Relaxed structures from a DFT study of a Si dangling bond (backed by two Si and one O) near the interface of HfO2/SiO2 on Si(001)

They can include metastable forms and reference structures, such as a clean host or a free molecule. Learned potentials proposed many of the starting structures, and made any amorphous part.

A reaction's end (H5Hf33O131Si122, net moment 1 μB), relaxed in r2SCAN:
291
Lattice="10.8885 0 0 0 10.8885 0 1.0762 -0.3654 37.9438" pbc="T T T"
O 2.782 2.785 0.124
O 8.303 8.112 0.193
Si 4.009 3.855 0.267
Si 9.462 9.253 0.256
Si 1.57 1.736 0.404
Si 2 7.047 0.368
Si 4.099 9.385 0.41
Si 7.63 1.814 0.505
Si 7.186 6.966 0.48
H 5.24 1.344 0.633
Si 9.241 3.617 0.567
Si 5.589 2.6 1.51
Si 0.227 8.123 1.538
Si 2.807 0.053 1.608
Si 8.492 0.017 1.705
Si 3.032 5.466 1.714
Si 5.618 8.18 1.741
Si 8.277 5.361 1.778
Si 0.1 2.759 1.862
Si 4.198 1.376 3.033
Si 9.752 6.779 2.99
Si 1.515 9.517 2.986
Si 7.013 9.578 3.03
Si 6.915 4.036 3.128
Si 1.557 4.163 3.069
Si 4.34 6.791 3.133
Si 9.78 1.286 3.195
Si 5.605 0.021 4.384
Si 8.337 2.682 4.439
Si 2.892 2.75 4.417
Si 0.193 5.484 4.432
Si 2.9 8.179 4.38
Si 8.381 8.166 4.358
Si 5.638 5.422 4.509
Si 0.248 10.82 4.491
Si 1.577 1.361 5.803
Si 6.961 1.351 5.784
Si 4.239 4.079 5.816
Si 9.716 4.081 5.77
Si 1.55 6.839 5.777
Si 7.04 6.816 5.785
Si 4.268 9.531 5.764
Si 9.717 9.489 5.792
Si 8.344 -0.015 7.115
Si 5.622 2.72 7.144
Si 11.076 2.718 7.14
Si 2.893 5.471 7.138
Si 5.645 8.172 7.13
Si 2.937 0.009 7.162
Si 8.377 5.442 7.157
Si 11.077 8.152 7.161
Si 4.299 1.37 8.528
Si 9.693 1.351 8.483
Si 1.546 4.107 8.492
Si 6.985 4.077 8.499
Si 4.277 6.804 8.497
Si 9.729 6.798 8.536
Si 1.553 9.521 8.501
Si 7.011 9.531 8.501
Si 11.04 -0.028 9.833
Si 2.94 2.777 9.84
Si 5.68 0.013 9.87
Si 8.329 2.701 9.858
Si 5.633 5.439 9.864
Si 11.083 5.435 9.887
Si 2.935 8.176 9.862
Si 8.353 8.167 9.88
Si 1.547 1.373 11.078
Si 9.669 4.077 11.201
Si 1.57 6.814 11.222
Si 6.974 6.808 11.229
Si 4.338 9.53 11.204
Si 7.011 1.35 11.292
Si 4.303 4.097 11.277
Si 9.691 9.528 11.271
Si 2.953 0.081 12.41
Si 11.047 2.649 12.438
Si 2.951 5.509 12.61
Si 8.325 5.454 12.583
Si 5.667 8.177 12.638
Si 11.097 8.168 12.586
Si 8.316 -0.045 12.702
Si 5.663 2.722 12.665
Si 1.516 4.035 13.716
Si 1.655 9.602 13.757
Si 4.266 1.306 13.941
Si 9.774 1.318 13.935
Si 9.721 6.809 13.94
Si 7 4.113 14.04
Si 4.24 6.913 14.054
Si 6.989 9.477 14.164
Si 2.612 2.514 15.074
Si 10.928 5.177 15.081
Si 0.547 0.181 15.177
Si 8.719 2.961 15.197
Si 3.266 8.767 15.232
Si 5.837 5.762 15.319
Si 5.082 10.395 15.252
Si 8.23 7.841 15.468
O 1.555 1.389 15.624
O 9.834 4.078 15.687
O 7.048 6.76 15.775
H 0.833 5.805 16.16
O 3.047 3.337 16.407
O 8.173 2.181 16.526
O 11.188 10.245 16.578
H 5.355 -0.06 16.653
O 5.09 5.416 16.727
O 2.479 8.647 16.699
O 8.901 8.1 16.955
Si 1.274 9.36 17.549
O 6.472 3.567 17.881
Si 7.85 2.726 18.016
Si 2.584 3.385 17.957
O 10.019 5.915 17.986
O 1.06 3.979 18.08
Si 5.303 4.656 18.128
Si 9.776 7.505 18.197
O 11.215 8.244 18.236
O 9.217 3.475 18.51
O 2.676 1.897 18.559
O 3.819 4.21 18.643
Si 10.494 4.5 18.647
O 1.956 10.261 18.707
O 7.425 1.522 18.981
O 5.939 5.582 19.295
Si 2.067 0.768 19.526
O 8.994 7.744 19.628
O 0.569 1.297 19.891
O 6.666 10.083 19.985
O 10.723 4.761 20.216
Si 7.53 0.557 20.259
O 9.129 0.275 20.426
Si 6.386 5.201 20.808
O 2.935 0.597 20.873
Si 10.388 1.05 21.051
O 7.831 4.545 21.077
Si 9.197 8.003 21.221
Hf 5.999 8.813 21.317
O 5.286 4.166 21.439
O 6.384 6.675 21.508
O 10.369 8.966 21.574
O 7.084 1.218 21.655
O 3.255 5.77 21.66
Hf 9.718 4.479 21.826
O 10.029 2.433 21.896
O 4.145 8.245 21.874
O 9.324 6.595 22.078
O 1.548 7.707 22.147
O 7.86 8.585 22.054
O 2.852 3.156 22.167
Si 3.89 4.378 22.192
O 11.037 0.293 22.332
Si 3.013 7.198 22.366
O 5.389 10.294 22.577
Hf 3.152 1.047 22.786
O 11.293 4.827 23.142
Hf 0.692 9.247 23.117
Hf 7.585 6.652 23.331
O 2.583 9.969 23.285
Hf 6.58 0.861 23.54
O 4.906 1.974 23.583
O 1.591 1.824 23.729
O 3.841 4.615 23.849
O 6.471 5.024 23.815
O 8.861 4.879 23.947
Hf 10.435 1.553 23.955
O 8.41 1.996 24.006
O 3.347 7.222 24.041
O 5.88 7.632 24.033
Hf 4.437 9.208 24.124
Hf 1.846 3.84 24.169
Hf 10.432 6.047 24.728
O 11.463 7.843 24.655
O 10.636 10.614 24.728
O 8.732 7.468 24.784
O 6.222 10.159 24.892
Hf 7.504 3.622 25.007
Hf 5.041 5.939 24.979
O 3.719 0.349 25.052
O 11.002 3.086 25.254
O 6.583 1.685 25.546
O 1.382 5.494 25.461
Hf 4.544 2.213 25.718
O 2.719 3.023 25.895
O 5.589 4.026 25.926
Hf 2.157 7.33 26.003
O 3.718 8.785 26.026
O 6.702 6.287 26.317
O 3.761 6.038 26.502
O 8.605 9.783 26.518
O 9.793 6.009 26.603
Hf 6.82 -0.233 26.757
O 1.458 0.788 26.842
Hf 8.301 7.6 26.78
Hf 10.524 10.432 26.782
O 7.998 3.772 26.899
O 1.284 9.132 26.862
Hf 3.023 10.486 26.9
O 9.927 1.465 27.027
Hf 0.943 2.728 27.153
O 4.693 0.902 27.348
O 6.498 8.828 27.555
Hf 6.512 4.93 27.886
O 9.977 7.959 28.014
O 1.945 6.916 28.063
O 7.27 1.145 28.188
O 10.393 3.928 28.195
O 2.245 3.808 28.312
Hf 8.879 2.51 28.368
O 4.908 3.681 28.45
Hf 3.382 5.488 28.486
O 8.027 6.185 28.541
Hf 9.96 5.87 28.744
O 5.228 6.403 28.842
O 2.779 9.73 28.86
O 10.626 10.347 28.865
Hf 0.839 8.525 28.97
Hf 5.601 1.89 29.199
O 0.934 1.883 29.334
O 7.303 3.485 29.396
Hf 5.769 8.342 29.388
O 5.413 10.498 29.654
O 3.732 1.519 29.891
O 11.073 6.953 30.108
Hf 2.364 2.987 30.192
O 9.287 1.899 30.262
O 2.913 5.13 30.374
O 7.387 8.213 30.363
Hf 3.608 10.374 30.517
Hf 10.908 0.507 30.57
O 9.543 4.685 30.73
O 4.413 8.487 30.892
O 0.933 9.377 30.876
O 5.858 2.51 31.231
Hf 7.934 3.264 31.382
O 1.945 0.874 31.595
O 1.063 3.707 31.641
Si 10.587 4.526 31.944
Si 7.718 8.417 31.931
O 3.511 3.397 32.061
O 7.071 4.942 32.063
Hf 11.174 7.887 32.134
O 9.181 7.861 32.194
O 9.89 0.1 32.255
O 2.405 7.23 32.256
O 7.467 9.968 32.296
Si 4.835 2.606 32.503
Hf 2.526 5.203 32.453
O 7.822 1.725 32.616
O 11.246 5.834 32.611
O 3.203 9.849 32.693
O 6.511 7.603 32.752
Si 8.418 0.261 32.897
O 4.257 1.124 32.871
O 4.728 5.96 32.942
Si 2.742 0.487 32.984
Hf 4.061 7.973 32.968
O 9.772 3.617 33.053
Si 6.379 5.951 33.084
O 5.445 3.315 33.839
O 11.197 8.73 33.929
O 1.913 0.787 34.302
O 2.438 5.204 34.417
O 8.287 0.087 34.522
O 7.192 5.837 34.494
Si 10.005 3.471 34.71
O 3.404 7.624 34.813
O 11.523 2.906 35.055
O 8.81 2.544 35.242
O 9.25 7.483 35.236
O 3.497 2.517 35.319
O 9.652 4.94 35.27
Si 1.957 1.959 35.433
Si 5.12 2.798 35.367
Si 2.436 6.458 35.436
Si 10.751 8.143 35.357
Si 7.848 1.271 35.524
O 6.236 1.594 35.523
Si 8.484 6.072 35.462
O 11.814 6.981 35.724
O 5.419 3.811 36.609
O 10.801 9.219 36.606
O 1.836 1.27 36.896
O 2.866 5.895 36.902
O 8.231 0.774 37.014
O 7.86 5.989 36.961
O 5.875 9.551 36.97
H 6.593 10.189 37.072
H 10.839 3.709 37.208
O 4.08 7.905 37.894

A reaction's end (H5Hf33O131Si122, net moment 1 μB), relaxed in r2SCAN:
291
Lattice="10.8885 0 0 0 10.8885 0 1.0762 -0.3654 37.9438" pbc="T T T"
O 2.88 2.725 0.096
O 8.342 8.118 0.154
Si 4.051 3.862 0.281
Si 9.488 9.273 0.251
Si 1.601 1.761 0.422
Si 2.066 7.101 0.368
Si 7.238 6.972 0.49
Si 7.511 1.792 0.585
Si 9.177 3.56 0.597
Si 4.1 9.377 0.67
Si 0.279 8.168 1.521
Si 5.688 2.799 1.648
Si 8.517 0.022 1.699
Si 2.799 0.107 1.669
Si 3.059 5.487 1.699
Si 0.113 2.781 1.843
Si 8.325 5.383 1.779
Si 5.718 8.175 1.797
Si 4.293 1.41 2.994
Si 9.812 6.8 2.973
Si 1.529 9.537 3.018
Si 1.581 4.181 3.054
Si 4.357 6.808 3.143
Si 7.086 9.596 3.072
Si 9.801 1.308 3.185
Si 6.942 4.118 3.153
Si 5.653 0.044 4.379
Si 8.363 2.718 4.405
Si 2.94 2.769 4.366
Si 0.233 5.505 4.424
Si 2.93 8.205 4.372
Si 8.446 8.168 4.358
Si 0.266 -0.034 4.489
Si 5.668 5.478 4.527
Si 1.626 1.39 5.775
Si 7.006 1.384 5.769
Si 4.269 4.097 5.795
Si 9.747 4.098 5.75
Si 7.083 6.85 5.791
Si 1.588 6.859 5.768
Si 9.757 9.507 5.792
Si 4.304 9.555 5.75
Si 2.969 0.032 7.14
Si 8.378 0.009 7.096
Si 0.228 2.742 7.111
Si 5.656 2.743 7.121
Si 2.927 5.487 7.12
Si 8.413 5.458 7.142
Si 5.682 8.202 7.117
Si 0.229 8.171 7.151
Si 4.332 1.392 8.507
Si 9.733 1.373 8.459
Si 1.576 4.128 8.474
Si 7.017 4.096 8.482
Si 4.312 6.824 8.477
Si 9.761 6.818 8.52
Si 1.591 9.542 8.486
Si 7.043 9.559 8.488
Si 11.072 -0.009 9.813
Si 8.363 2.718 9.836
Si 2.969 2.796 9.818
Si 5.664 5.458 9.846
Si 2.969 8.193 9.843
Si 5.708 0.036 9.853
Si 11.113 5.454 9.87
Si 8.383 8.188 9.86
Si 1.577 1.392 11.06
Si 9.698 4.095 11.183
Si 1.6 6.832 11.205
Si 7.004 6.828 11.21
Si 4.369 9.548 11.188
Si 7.041 1.37 11.274
Si 4.331 4.116 11.258
Si 9.72 9.547 11.253
Si 2.98 0.097 12.393
Si 11.074 2.666 12.422
Si 5.689 2.739 12.646
Si 2.977 5.524 12.595
Si 8.353 5.472 12.565
Si 5.694 8.191 12.623
Si 11.122 8.183 12.569
Si 8.342 -0.029 12.685
Si 1.54 4.051 13.704
Si 1.68 9.618 13.739
Si 4.291 1.323 13.926
Si 9.797 1.335 13.919
Si 9.745 6.825 13.928
Si 7.025 4.131 14.019
Si 4.265 6.928 14.041
Si 7.013 9.493 14.149
Si 2.632 2.525 15.061
Si 10.948 5.19 15.069
Si 0.568 0.193 15.158
Si 8.739 2.978 15.181
Si 3.288 8.782 15.217
Si 5.104 10.41 15.236
Si 5.86 5.773 15.305
Si 8.249 7.855 15.456
O 1.579 1.397 15.613
O 9.855 4.092 15.682
O 7.068 6.773 15.768
H 0.849 5.815 16.155
O 3.057 3.342 16.404
O 8.181 2.2 16.511
H 5.378 -0.047 16.638
O 11.203 10.255 16.561
O 5.121 5.413 16.717
O 2.495 8.658 16.686
O 8.913 8.111 16.951
Si 1.287 9.368 17.53
Si 2.588 3.394 17.95
O 6.468 3.548 17.902
Si 7.859 2.724 18.006
O 10.029 5.925 17.99
O 1.064 3.987 18.079
Si 5.311 4.655 18.119
Si 9.788 7.517 18.19
O 11.227 8.256 18.228
O 9.218 3.484 18.507
O 2.677 1.911 18.567
O 3.822 4.224 18.635
Si 10.497 4.506 18.641
O 1.965 10.269 18.694
O 7.459 1.505 18.966
O 5.942 5.579 19.296
Si 2.065 0.772 19.517
O 9.007 7.751 19.628
O 11.45 1.29 19.887
O 6.663 10.081 19.985
O 10.718 4.756 20.217
Si 7.531 0.555 20.254
O 9.125 0.261 20.453
Si 6.376 5.191 20.808
O 2.927 0.597 20.871
Si 10.391 1.042 21.055
O 7.821 4.539 21.091
Si 9.191 7.997 21.223
Hf 5.992 8.805 21.306
O 5.274 4.159 21.441
O 6.368 6.663 21.515
O 7.068 1.223 21.644
O 10.354 8.963 21.601
O 3.246 5.765 21.67
Hf 9.714 4.475 21.822
O 10.028 2.425 21.902
O 4.142 8.239 21.9
O 9.315 6.587 22.08
O 7.846 8.573 22.051
O 2.836 3.153 22.172
Si 3.879 4.371 22.196
O 1.542 7.703 22.157
O 11.052 0.292 22.335
Si 3.005 7.19 22.378
O 5.392 10.28 22.574
Hf 3.133 1.042 22.782
Hf 0.686 9.242 23.128
O 11.283 4.822 23.15
Hf 7.571 6.637 23.33
O 2.579 9.964 23.29
Hf 6.569 0.858 23.529
O 4.889 1.96 23.58
O 1.583 1.823 23.744
O 6.46 5.011 23.828
O 3.832 4.603 23.856
Hf 10.427 1.549 23.953
O 8.4 1.989 24.008
O 8.85 4.871 23.955
O 3.335 7.209 24.054
O 5.872 7.616 24.05
Hf 4.432 9.197 24.123
Hf 1.836 3.836 24.177
Hf 10.419 6.039 24.735
O 11.452 7.834 24.665
O 10.625 10.612 24.734
O 8.717 7.455 24.789
O 6.212 10.154 24.889
Hf 7.497 3.612 25.017
Hf 5.029 5.927 24.991
O 3.706 0.342 25.064
O 10.986 3.079 25.262
O 6.569 1.677 25.544
O 1.367 5.485 25.474
Hf 4.529 2.205 25.716
O 2.705 3.018 25.906
O 5.578 4.015 25.94
Hf 2.146 7.321 26.014
O 3.705 8.777 26.03
O 6.688 6.277 26.334
O 3.748 6.024 26.517
O 8.595 9.772 26.523
O 9.775 5.997 26.612
Hf 6.814 -0.237 26.749
Hf 8.287 7.588 26.782
Hf 10.513 10.428 26.788
O 1.444 0.782 26.856
O 7.983 3.758 26.914
O 1.268 9.124 26.871
Hf 3.01 10.48 26.902
O 9.912 1.458 27.039
Hf 0.924 2.72 27.157
O 4.676 0.902 27.355
O 6.481 8.826 27.552
Hf 6.496 4.918 27.897
O 9.96 7.943 28.024
O 1.932 6.907 28.077
O 7.251 1.137 28.19
O 10.374 3.915 28.213
O 2.223 3.79 28.328
Hf 8.862 2.495 28.384
O 4.889 3.678 28.466
Hf 3.365 5.471 28.501
O 8.009 6.173 28.559
Hf 9.941 5.856 28.751
O 5.209 6.395 28.855
O 2.754 9.727 28.867
O 10.604 10.335 28.875
Hf 11.707 8.513 28.978
Hf 5.581 1.882 29.201
O 0.9 1.87 29.362
O 7.283 3.469 29.411
Hf 5.754 8.336 29.38
O 5.393 10.494 29.66
O 3.71 1.514 29.901
O 11.052 6.933 30.117
Hf 2.334 2.971 30.211
O 9.249 1.868 30.282
O 2.883 5.108 30.39
O 7.368 8.226 30.364
Hf 3.588 10.371 30.516
Hf 10.879 0.487 30.588
O 9.523 4.645 30.77
O 4.387 8.475 30.876
O 0.899 9.36 30.888
O 5.84 2.488 31.244
Hf 7.91 3.24 31.399
O 1.927 0.859 31.608
O 1.041 3.677 31.683
Si 7.697 8.41 31.934
Si 10.559 4.488 31.991
O 3.495 3.38 32.08
O 7.057 4.922 32.082
Hf 11.148 7.859 32.138
O 2.378 7.203 32.247
O 9.155 7.845 32.198
O 9.867 0.097 32.292
O 7.446 9.955 32.326
Si 4.82 2.591 32.517
Hf 2.497 5.178 32.471
O 11.218 5.807 32.64
O 7.795 1.714 32.661
O 6.486 7.591 32.746
O 3.195 9.836 32.69
Si 8.394 0.249 32.93
O 4.243 1.111 32.894
O 4.714 5.942 32.948
Hf 4.044 7.947 32.927
Si 2.727 0.471 32.993
O 9.745 3.579 33.105
Si 6.364 5.939 33.094
O 5.442 3.297 33.852
O 11.186 8.718 33.923
O 1.913 0.769 34.32
O 2.446 5.225 34.433
O 7.176 5.845 34.506
O 8.238 0.062 34.561
Si 9.967 3.433 34.764
O 3.41 7.665 34.797
O 11.493 2.872 35.085
O 9.255 7.465 35.234
O 3.466 2.543 35.32
O 8.781 2.491 35.331
O 9.61 4.906 35.307
Si 5.089 2.801 35.378
Si 2.452 6.493 35.436
Si 10.75 8.143 35.361
O 6.149 1.525 35.53
Si 1.941 1.945 35.451
Si 8.468 6.068 35.482
Si 7.784 1.238 35.567
O 11.825 6.991 35.73
O 5.454 3.801 36.607
O 10.805 9.238 36.589
H 5.445 10.365 36.612
O 1.875 1.247 36.91
O 2.929 5.966 36.894
O 7.839 6.022 36.977
O 8.019 0.693 37.089
H 10.738 3.624 37.213
O 6.021 9.804 37.16
H 6.857 10.356 37.292
O 4.196 7.951 37.873

A reaction's end (H5Hf33O131Si122, net moment 1 μB), relaxed in r2SCAN:
291
Lattice="10.8885 0 0 0 10.8885 0 1.0762 -0.3654 37.9438" pbc="T T T"
O 2.71 2.913 0.14
O 8.316 8.118 0.189
Si 9.465 9.27 0.246
H 4.005 0.739 0.289
Si 4.012 3.885 0.274
Si 1.565 1.778 0.388
Si 1.996 7.016 0.359
Si 4.205 9.228 0.354
Si 7.49 1.789 0.546
Si 7.225 6.952 0.491
Si 9.179 3.559 0.581
Si 3.022 0.151 1.389
Si 0.265 8.165 1.514
Si 5.661 2.788 1.634
Si 8.478 0.017 1.696
Si 3.034 5.472 1.735
Si 8.342 5.375 1.779
Si 5.669 8.127 1.793
Si 0.079 2.75 1.858
Si 1.595 9.553 2.925
Si 4.297 1.39 2.983
Si 9.813 6.799 2.978
Si 7.046 9.568 3.046
Si 1.561 4.145 3.06
Si 6.938 4.107 3.132
Si 9.772 1.283 3.191
Si 4.341 6.784 3.16
Si 5.643 0.026 4.383
Si 2.932 2.731 4.373
Si 8.348 2.705 4.431
Si 0.228 5.489 4.43
Si 2.92 8.207 4.371
Si 8.426 8.163 4.357
Si 0.295 10.833 4.446
Si 5.662 5.449 4.538
Si 1.612 1.366 5.779
Si 6.993 1.36 5.782
Si 4.263 4.068 5.801
Si 9.74 4.091 5.762
Si 1.582 6.849 5.77
Si 7.072 6.835 5.796
Si 4.295 9.545 5.759
Si 9.769 9.496 5.771
Si 8.387 -0.008 7.098
Si 0.22 2.726 7.121
Si 5.645 2.721 7.141
Si 2.925 5.472 7.124
Si 5.674 8.189 7.129
Si 2.959 0.017 7.155
Si 8.403 5.447 7.157
Si 0.22 8.156 7.156
Si 4.321 1.375 8.525
Si 9.728 1.359 8.471
Si 1.572 4.114 8.482
Si 7.008 4.08 8.495
Si 4.307 6.807 8.488
Si 9.755 6.806 8.531
Si 1.581 9.526 8.496
Si 7.045 9.545 8.493
Si 11.067 -0.023 9.828
Si 8.356 2.703 9.849
Si 2.962 2.784 9.834
Si 5.707 0.02 9.863
Si 5.658 5.444 9.861
Si 11.108 5.44 9.88
Si 2.962 8.177 9.854
Si 8.378 8.175 9.874
Si 1.571 1.379 11.074
Si 9.693 4.082 11.194
Si 1.594 6.818 11.217
Si 6.999 6.814 11.224
Si 4.365 9.533 11.196
Si 7.035 1.356 11.286
Si 4.325 4.103 11.273
Si 9.715 9.534 11.267
Si 2.978 0.084 12.404
Si 11.068 2.654 12.434
Si 2.972 5.512 12.607
Si 8.349 5.458 12.578
Si 5.689 8.18 12.633
Si 11.119 8.171 12.581
Si 8.337 -0.041 12.698
Si 5.685 2.726 12.66
Si 1.536 4.039 13.714
Si 1.677 9.606 13.75
Si 4.287 1.31 13.938
Si 9.792 1.323 13.931
Si 9.741 6.813 13.938
Si 7.02 4.118 14.034
Si 4.26 6.918 14.051
Si 7.008 9.48 14.16
Si 2.629 2.515 15.072
Si 10.945 5.179 15.08
Si 0.564 0.182 15.169
Si 8.735 2.964 15.195
Si 3.284 8.771 15.23
Si 5.101 10.398 15.249
Si 5.854 5.764 15.316
Si 8.246 7.844 15.466
O 1.575 1.387 15.618
O 9.852 4.08 15.687
O 7.066 6.762 15.772
H 0.849 5.806 16.162
O 3.055 3.336 16.409
O 8.183 2.185 16.523
H 5.377 -0.057 16.649
O 11.201 10.244 16.569
O 5.106 5.416 16.722
O 2.493 8.65 16.696
O 8.914 8.104 16.953
Si 1.286 9.361 17.544
O 6.474 3.56 17.881
Si 7.856 2.724 18.014
Si 2.588 3.387 17.959
O 10.028 5.917 17.987
O 1.064 3.982 18.082
Si 5.31 4.655 18.124
Si 9.786 7.508 18.197
O 11.226 8.246 18.233
O 9.22 3.478 18.509
O 2.678 1.901 18.566
O 3.824 4.215 18.64
Si 10.498 4.502 18.649
O 1.963 10.264 18.703
O 7.434 1.518 18.978
O 5.944 5.579 19.295
Si 2.067 0.769 19.527
O 9.002 7.746 19.627
O 0.566 1.292 19.891
O 6.662 10.083 19.986
O 10.721 4.759 20.219
Si 7.528 0.556 20.26
O 9.126 0.271 20.433
Si 6.381 5.198 20.81
O 2.931 0.595 20.876
Si 10.387 1.047 21.054
O 7.826 4.542 21.083
Si 9.193 8.002 21.222
Hf 5.992 8.813 21.317
O 5.278 4.166 21.44
O 6.376 6.672 21.51
O 10.363 8.966 21.582
O 7.077 1.218 21.655
O 3.247 5.769 21.663
Hf 9.714 4.478 21.828
O 10.026 2.431 21.897
O 4.139 8.244 21.878
O 9.318 6.593 22.079
O 7.854 8.582 22.052
O 2.844 3.155 22.17
Si 3.882 4.377 22.194
O 1.542 7.707 22.151
O 11.037 0.293 22.335
Si 3.007 7.197 22.369
O 5.385 10.29 22.58
Hf 3.143 1.046 22.79
O 11.286 4.826 23.146
Hf 0.686 9.245 23.123
Hf 7.577 6.649 23.332
O 2.577 9.967 23.288
Hf 6.573 0.861 23.541
O 4.897 1.971 23.585
O 1.583 1.825 23.734
O 6.464 5.022 23.82
O 3.833 4.613 23.851
O 8.854 4.877 23.95
Hf 10.428 1.552 23.956
O 8.402 1.995 24.008
O 3.34 7.221 24.044
O 5.873 7.63 24.036
Hf 4.43 9.207 24.127
Hf 1.839 3.84 24.174
Hf 10.422 6.044 24.734
O 11.454 7.84 24.659
O 10.626 10.614 24.732
O 8.722 7.465 24.788
O 6.212 10.158 24.896
Hf 7.497 3.62 25.012
Hf 5.033 5.937 24.983
O 3.708 0.348 25.057
O 10.991 3.084 25.257
O 6.574 1.684 25.548
O 1.372 5.492 25.466
Hf 4.535 2.211 25.721
O 2.709 3.021 25.898
O 5.58 4.024 25.929
Hf 2.148 7.329 26.008
O 3.708 8.784 26.029
O 6.69 6.285 26.323
O 3.751 6.035 26.505
O 8.594 9.781 26.522
O 9.781 6.006 26.608
Hf 6.809 -0.235 26.761
O 1.447 0.786 26.848
Hf 8.289 7.598 26.784
Hf 10.513 10.432 26.787
O 7.987 3.769 26.905
O 1.272 9.131 26.866
Hf 3.012 10.485 26.904
O 9.915 1.464 27.033
Hf 0.929 2.725 27.156
O 4.683 0.9 27.352
O 6.486 8.827 27.562
Hf 6.5 4.927 27.891
O 9.965 7.956 28.018
O 1.934 6.913 28.067
O 7.257 1.144 28.193
O 10.38 3.925 28.201
O 2.232 3.8 28.316
Hf 8.867 2.506 28.377
O 4.895 3.679 28.452
Hf 3.369 5.481 28.489
O 8.014 6.183 28.547
Hf 9.946 5.866 28.748
O 5.213 6.399 28.847
O 2.766 9.727 28.865
O 10.611 10.344 28.87
Hf 0.826 8.523 28.974
Hf 5.586 1.889 29.203
O 0.913 1.878 29.342
O 7.289 3.483 29.402
Hf 5.751 8.339 29.393
O 5.397 10.497 29.66
O 3.716 1.518 29.894
O 11.06 6.948 30.11
Hf 2.344 2.981 30.197
O 9.267 1.892 30.272
O 2.888 5.126 30.374
O 7.366 8.21 30.371
Hf 3.594 10.371 30.522
Hf 10.89 0.501 30.579
O 9.525 4.677 30.738
O 4.396 8.485 30.9
O 0.915 9.373 30.881
O 5.842 2.511 31.235
Hf 7.916 3.26 31.393
O 1.933 0.869 31.598
O 1.042 3.698 31.651
Si 7.698 8.413 31.939
Si 10.565 4.516 31.956
O 3.492 3.396 32.061
O 7.058 4.94 32.076
Hf 11.154 7.88 32.134
O 9.162 7.856 32.197
O 9.872 0.1 32.269
O 2.384 7.228 32.26
O 7.451 9.964 32.306
Si 4.819 2.611 32.506
Hf 2.504 5.2 32.453
O 7.801 1.721 32.63
O 11.224 5.827 32.616
O 3.192 9.85 32.704
O 6.492 7.6 32.762
Si 8.399 0.257 32.912
O 4.245 1.129 32.877
O 4.708 5.959 32.945
Si 2.731 0.49 32.988
Hf 4.039 7.968 32.978
O 9.742 3.608 33.062
Si 6.358 5.949 33.094
O 5.426 3.334 33.836
O 11.181 8.722 33.929
O 1.902 0.801 34.302
O 2.411 5.193 34.414
O 8.26 0.078 34.537
O 7.162 5.838 34.511
Si 9.971 3.459 34.722
O 3.379 7.609 34.822
O 11.498 2.913 35.049
O 9.23 7.478 35.239
O 3.479 2.544 35.318
O 8.793 2.517 35.275
O 9.616 4.928 35.276
Si 1.939 1.981 35.425
Si 5.102 2.812 35.363
Si 2.408 6.441 35.44
Si 10.732 8.14 35.356
Si 7.8 1.258 35.538
O 6.192 1.587 35.494
Si 8.459 6.071 35.473
O 11.79 6.974 35.73
O 5.436 3.807 36.612
O 10.789 9.228 36.593
O 1.825 1.297 36.888
O 2.827 5.857 36.903
O 6.044 9.282 36.911
O 8.1 0.75 37.045
O 7.855 5.989 36.979
H 6.75 9.937 36.984
H 10.757 3.615 37.202
O 4.136 7.811 37.852
